Relaxed surfaces of PrPO4 (I41/amd)

Miller indices refer to the conventional cell with roughly a = 7.2 Å, c = 6.3 Å. A slab's termination, or an adsorbate's site, needn't be the most stable one. Unless it was free, the lattice is the bulk crystal's, which may come from another functional.

A (100) slab (24 O, 6 P and 6 Pr atoms), relaxed in r2SCAN:
36
Lattice="6.2622 0 0 0 7.1675 0 0 0 25.1651" pbc="T T F"
O 0.165 1.792 7.813
O 6.098 5.376 7.813
O 4.442 0.588 8.929
P 5.431 1.792 8.95
O 4.442 2.995 8.929
O 1.82 4.172 8.929
P 0.832 5.376 8.95
O 1.82 6.579 8.929
Pr 2.234 1.792 9.044
Pr 4.028 5.376 9.044
O 0.049 1.792 10.246
O 6.214 5.376 10.246
O 2.915 1.792 11.364
O 3.347 5.376 11.364
O 4.815 0.569 12.583
Pr 0.729 1.792 12.583
P 3.87 1.792 12.583
O 4.815 3.014 12.583
O 1.447 4.153 12.583
P 2.392 5.376 12.583
Pr 5.533 5.376 12.583
O 1.447 6.598 12.583
O 2.915 1.792 13.801
O 3.347 5.376 13.801
O 0.049 1.792 14.919
O 6.214 5.376 14.919
Pr 2.234 1.792 16.121
Pr 4.028 5.376 16.121
O 4.442 0.588 16.236
P 5.431 1.792 16.216
O 4.442 2.995 16.236
O 1.82 4.172 16.236
P 0.832 5.376 16.216
O 1.82 6.579 16.236
O 0.165 1.792 17.352
O 6.098 5.376 17.352

A (310) slab (40 O, 10 P and 10 Pr atoms), relaxed in r2SCAN:
60
Lattice="6.2622 0 0 -3.1311 11.3329 0 0 0 28.0721" pbc="T T F"
O 2.759 10.517 7.815
O 1.735 0.522 8.491
P -2.442 10.808 8.874
O 3.186 7.012 8.96
Pr 0.687 10.756 9.015
O -1.531 9.575 9.254
O 1.195 8.509 9.648
P 2.201 7.375 10.045
O 2.979 3.535 10.057
Pr -1.004 7.39 10.133
O 2.929 11.226 10.109
O 1.224 6.219 10.401
O -1.322 5.066 10.713
P 3.967 3.928 11.133
O 3.283 0.155 11.201
Pr 0.899 3.97 11.203
O 3.085 7.777 11.274
O 4.962 2.789 11.506
O 1.404 1.718 11.979
Pr 5.478 0.566 12.335
O 3.083 4.362 12.347
O -0.257 8.125 12.338
P 2.337 0.555 12.359
O -1.746 10.734 12.745
O 1.646 9.66 13.117
O 0.246 4.718 13.413
O 3.298 0.948 13.498
P 0.703 8.499 13.495
Pr 3.826 8.509 13.502
O 1.655 7.341 13.878
O -1.655 6.259 14.194
O -0.167 1.319 14.574
P -0.703 5.101 14.577
Pr 2.437 5.09 14.57
O -0.246 8.882 14.659
O 4.616 3.939 14.955
O 1.746 2.865 15.327
P 0.794 1.712 15.713
Pr 3.916 1.7 15.737
O 0.257 5.475 15.734
O 3.179 9.237 15.725
O 1.727 0.549 16.093
O 1.3 10.811 16.566
O 3.177 5.822 16.798
O -0.152 2.111 16.871
Pr -0.899 9.63 16.869
P 2.295 9.672 16.939
O 1.322 8.534 17.359
O -1.224 7.38 17.671
Pr 1.004 6.21 17.939
O 3.333 2.373 17.964
P 4.061 6.224 18.027
O 3.283 10.064 18.015
O -1.195 5.091 18.424
O 1.531 4.024 18.819
Pr -0.687 2.844 19.057
O 3.076 6.588 19.112
P 2.442 2.792 19.198
O 1.396 1.744 19.581
O 3.503 3.082 20.258
